Relaxed structures: amorphous Nb65Ta35 oxide

A learned potential made each cell by melting and quenching, and DFT then relaxed it at 0 K.

A cell of the glass, with its volume free (Nb18O70Ta10), relaxed in r2SCAN+rVV10:
98
Lattice="11.4504 0 0 0 11.4504 0 0 0 11.4504" pbc="T T T"
O 10.197 3.218 0.083
O 3.386 5.908 0.086
O 5.4 0.785 0.175
O 2.713 11.254 0.465
Ta 8.358 8.843 0.702
Nb 5.029 10.397 0.676
O 11.047 5.428 0.899
O 8.89 0.917 1.101
Nb 1.583 5.21 1.092
O 4.04 8.716 1.168
O 5.644 6.246 1.296
O 6.582 9.704 1.293
O 0.403 0.165 1.558
O 8.333 4.455 1.71
O 1.888 6.978 1.71
Ta 3.83 7.009 1.792
O 8.311 7.298 1.81
Ta 10.114 3.79 1.939
O 9.364 10.021 1.941
O 0.711 3.743 2.235
Nb 2.52 0.064 2.343
O 3.006 4.665 2.279
Nb 7.155 5.853 2.311
Nb 10.177 0.25 2.356
O 4.308 11.17 2.418
O 10.091 2.167 2.907
O 2.368 1.778 3.046
O 1.815 9.972 3.223
O 6.265 4.342 3.438
O 11.354 7.693 3.484
O 10.071 5.037 3.563
O 4.276 7.043 3.602
Ta 2.049 3.602 3.755
O 6.981 6.761 3.925
O 10.588 10.892 4.126
Nb 0.308 9.359 4.168
O 1.339 5.422 4.254
O 4.881 9.422 4.429
Ta 11.08 6.098 4.648
O 3.674 3.651 4.77
Nb 5.611 7.682 4.98
O 0.929 2.976 5.144
Nb 5.435 4.208 5.05
O 4.965 0.633 5.476
O 9.978 7.471 5.616
O 7.254 8.555 5.615
O 5.394 5.871 5.841
O 0.947 8.99 5.787
O 2.56 10.964 5.798
O 7.946 0.64 6.006
Nb 4.301 10.316 5.986
O 6.283 2.932 6.099
O 11.128 5.091 6.324
O 10.056 2.289 6.576
O 4.818 8.313 6.63
Nb 6.283 1.067 6.734
Nb 0.066 3.315 6.834
Nb 8.654 8.097 6.753
O 0.058 0.052 6.897
Nb 9.6 0.315 6.999
O 9.303 9.923 7
O 8.118 6.381 7.36
Nb 1.479 10.328 7.389
O 5.714 10.688 7.402
O 1.676 2.537 7.673
O 3.372 9.757 7.8
O 0.558 8.915 8.247
O 6.848 8.353 8.385
O 5.923 1.716 8.469
O 9.033 0.746 8.648
Ta 5.073 8.923 8.614
O 11.276 3.803 8.822
O 9.48 7.942 8.759
O 3.304 4.584 8.975
O 1.66 11.25 9.038
O 6.285 5.602 9.3
Ta 7.808 6.684 9.277
O 4.344 7.349 9.331
Nb 2.105 2.907 9.464
O 3.68 2.016 9.76
Nb 11.122 8.189 9.787
O 9.095 5.418 10.001
Ta 4.473 5.499 10.013
O 0.224 6.455 9.98
Ta 5.61 2.129 10.317
O 5.008 9.898 10.266
Ta 10.774 4.694 10.406
O 7.517 2.073 10.491
O 10.622 0.057 10.612
O 1.171 1.796 10.605
Nb 8.775 0.632 10.69
O 7.453 7.726 10.823
O 0.904 9.381 10.783
O 8.039 10.447 10.777
Nb 1.023 11.263 10.816
O 5.233 3.87 10.88
O 1.409 4.298 10.852
O 9.989 8.489 11.287

A cell of the glass, with its volume free (Nb19O70Ta9), relaxed in r2SCAN+rVV10:
98
Lattice="11.2765 0 0 0 11.2765 0 0 0 11.2765" pbc="T T T"
O 1.838 6.828 0.105
O 8.511 9.161 0.093
O 5.198 9.75 0.421
O 2.857 2.347 0.513
Nb 0.114 6.894 0.845
O 5.824 1.996 0.902
Nb 1.222 3.362 0.891
O 0.174 4.95 1.143
O 6.785 7.372 1.139
Nb 7.75 5.668 1.383
O 9.334 6.487 1.358
Nb 4.778 8.286 1.454
O 2.686 4.646 1.579
O 4.24 6.369 1.694
O 7.803 3.798 1.76
Ta 7.916 8.889 1.834
O 0.506 8.29 1.987
O 3.225 8.911 2.247
O 7.552 10.705 2.207
O 1.043 2.372 2.462
Nb 6.38 2.81 2.608
O 5.186 4.059 2.854
O 6.118 8.823 2.913
O 9.145 8.588 3.176
Nb 3.342 5.446 3.338
O 7.275 5.997 3.286
O 5.593 1.104 3.405
O 1.063 11.034 3.396
Nb 1.613 9.244 3.482
O 1.982 6.511 3.634
Nb 6.374 10.767 3.77
Ta 0.499 1.563 4.119
O 7.484 2.889 4.237
O 10.14 6.206 4.207
O 10.976 3.395 4.329
O 4.644 6.607 4.303
O 3.158 3.945 4.588
O 0.223 8.629 4.612
Nb 6.469 6.731 4.741
O 2.794 9.434 4.895
O 7.753 11.097 4.922
O 10.212 0.917 4.985
Ta 9.78 7.933 4.992
O 5.387 9.851 5.098
O 7.788 7.95 5.309
O 1.693 1.84 5.428
Nb 10.662 4.823 5.435
O 3.973 0.817 5.778
Nb 3.538 2.653 5.949
O 6.74 5.372 5.94
Ta 7.277 3.469 5.993
O 5.375 3.089 6.057
O 9.119 4.171 6.216
O 9.711 9.631 6.158
Nb 9.085 0.049 6.279
Ta 3.987 10.194 6.336
O 0.86 4.679 6.553
O 10.286 6.929 6.617
O 7.794 1.734 6.761
O 4.206 8.367 7.148
O 2.214 10.666 7.152
O 2.943 3.271 7.626
O 10.594 0.539 7.663
O 4.997 10.852 7.889
O 8.019 10.989 7.95
O 7.163 3.706 8.076
Nb 0.713 10.567 8.138
O 0.391 8.758 8.348
O 6.098 6.491 8.397
Nb 1.417 4.221 8.458
Ta 10.501 7.219 8.581
O 8.951 8.505 8.621
Nb 7.205 1.529 8.687
O 0.18 2.917 8.683
O 0.544 5.899 8.739
O 9.056 5.847 8.756
Ta 4.523 7.568 8.841
Nb 7.352 5.296 9.013
O 3.349 6.129 9.086
O 5.568 2.232 9.233
O 6.276 8.928 9.365
O 8.739 2.178 9.51
O 3.566 9.176 9.522
Nb 8.038 9.748 9.595
O 0.967 0.267 9.661
Ta 10.536 1.376 9.739
Nb 4.864 10.48 9.787
O 6.79 0.113 10.014
O 9.631 11.05 10.062
O 3.852 0.642 10.282
O 1.948 4.274 10.343
O 10.609 7.465 10.54
O 4.601 4.266 10.786
O 7.237 5.17 10.845
Nb 4.521 2.371 10.932
O 4.594 7.286 10.883
Ta 3.384 5.717 11.202
O 11.12 2.274 11.274

A cell of the glass, with its volume free (Nb18O70Ta10), relaxed in r2SCAN+rVV10:
98
Lattice="11.2895 0 0 0 11.2895 0 0 0 11.2895" pbc="T T T"
O 5.557 9.825 0.037
Nb 7.649 10.051 0.08
Ta 10.138 1.789 0.497
Ta 4.931 4.197 0.848
O 1.52 6.024 0.928
O 9.279 9.49 1.085
O 8.908 3.087 1.245
Nb 10.957 8.849 1.238
O 8.502 6.175 1.319
O 3.532 9.896 1.355
O 4.281 5.858 1.523
O 7.061 10.688 1.731
O 3.493 3.281 1.779
O 0.773 10.24 1.767
O 5.986 8.142 1.97
O 6.162 3.655 2.149
Nb 5.258 9.909 2.102
O 10.693 1.156 2.186
Nb 9.161 4.698 2.18
O 11.009 7.516 2.506
O 10.919 4.94 2.631
O 2.685 7.476 2.693
Ta 1.161 6.248 2.869
Nb 4.879 6.928 2.933
O 1.953 1.402 3.196
Nb 0.585 0.1 3.348
O 5.329 0.073 3.405
O 6.216 5.855 3.48
Nb 2.853 3.041 3.585
O 2.029 4.725 3.63
O 4.492 8.867 3.745
O 8.349 4.349 3.828
Nb 6.489 3.87 4.09
O 2.006 10.227 4.127
O 4.533 3.196 4.238
O 10.685 9.996 4.19
Ta 2.717 8.571 4.414
O 6.973 2.09 4.519
O 4.036 6.504 4.721
O 1.237 7.22 4.656
Nb 6.617 0.238 4.767
O 6.779 9.402 4.752
O 0.03 0.863 5.168
O 8.509 11.282 5.19
O 2.031 2.694 5.572
O 5.998 4.674 5.74
Nb 10.047 10.469 5.9
O 8.078 6.693 6.04
O 5.516 0.229 6.221
Ta 7.121 8.396 6.238
O 2.774 8.486 6.285
Nb 4.621 5.785 6.418
O 8.945 9.054 6.519
O 10.986 6.442 6.622
Nb 0.839 1.839 6.666
O 2.626 5.745 6.784
Nb 1.43 7.132 6.808
O 5.545 7.285 6.849
O 0.203 9.294 7.138
O 10.191 0.537 7.414
Nb 9.23 6.341 7.495
O 6.619 9.584 7.573
O 1.766 0.647 7.739
O 7.577 1.059 7.79
O 0.168 3.034 7.916
O 9.453 4.583 7.891
O 4.584 4.551 7.958
Nb 5.892 11.278 8.152
O 4.855 1.657 8.374
O 1.512 7.466 8.692
O 7.685 6.478 8.762
O 10.057 7.543 8.801
Nb 8.967 0.631 8.958
Ta 0.016 8.941 8.999
O 4.53 10.278 9.026
Ta 4.146 3.198 9.168
O 2.398 2.588 9.421
O 9.954 10.201 9.395
Ta 10.621 4.041 9.47
O 9.471 2.309 9.637
O 0.777 5.249 9.559
Nb 1.81 0.725 9.733
O 1.783 10.008 9.669
O 7.209 10.967 9.68
O 3.45 4.934 10.424
O 9.329 5.132 10.405
Nb 2.14 6.267 10.493
Ta 7.802 6.31 10.647
O 3.248 7.879 10.63
O 0.278 0.819 10.727
O 5.183 2.939 10.71
Ta 3.661 9.751 10.67
O 3.234 0.425 10.852
O 0.289 8.17 10.926
O 7.663 8.222 10.851
O 6.296 5.36 11.113
O 8.887 0.458 11.164
O 11.185 3.287 11.174
